Relaxed crystal structures

Co2GeO4 (Fd-3m), relaxed in r2SCAN+U:
{"group": "Fd-3m", "origin": 2, "cell": {"a": 8.335}, "sites": [["Co", "16c", 0, 0, 0], ["Ge", "8b", 0.375, 0.375, 0.375], ["O", "32e", 0.2517, 0.2517, 0.2517]]}

Co3(BO3)2 (C2), relaxed in r2SCAN+U:
{"group": "C2", "cell": {"a": 8.38, "b": 4.854, "c": 5.838, "beta": 71.73}, "sites": [["Co", "2a", 0, 0.38, 0], ["Co", "4c", 0.227, 0.8639, 0.6617], ["B", "4c", 0.129, 0.8772, 0.2382], ["O", "4c", 0.1286, 0.1544, 0.1945], ["O", "4c", 0.0022, 0.7097, 0.23], ["O", "4c", 0.2656, 0.7726, 0.3038]]}

Zn3(BO3)2 (C2), relaxed in r2SCAN+U:
{"group": "C2", "cell": {"a": 8.422, "b": 4.778, "c": 5.84, "beta": 76.69}, "sites": [["Zn", "2a", 0, 0.38, 0], ["Zn", "4c", 0.2247, 0.8623, 0.6699], ["B", "4c", 0.1247, 0.8727, 0.2391], ["O", "4c", 0.1318, 0.152, 0.1777], ["O", "4c", -0.005, 0.7092, 0.2297], ["O", "4c", 0.2566, 0.7676, 0.3211]]}
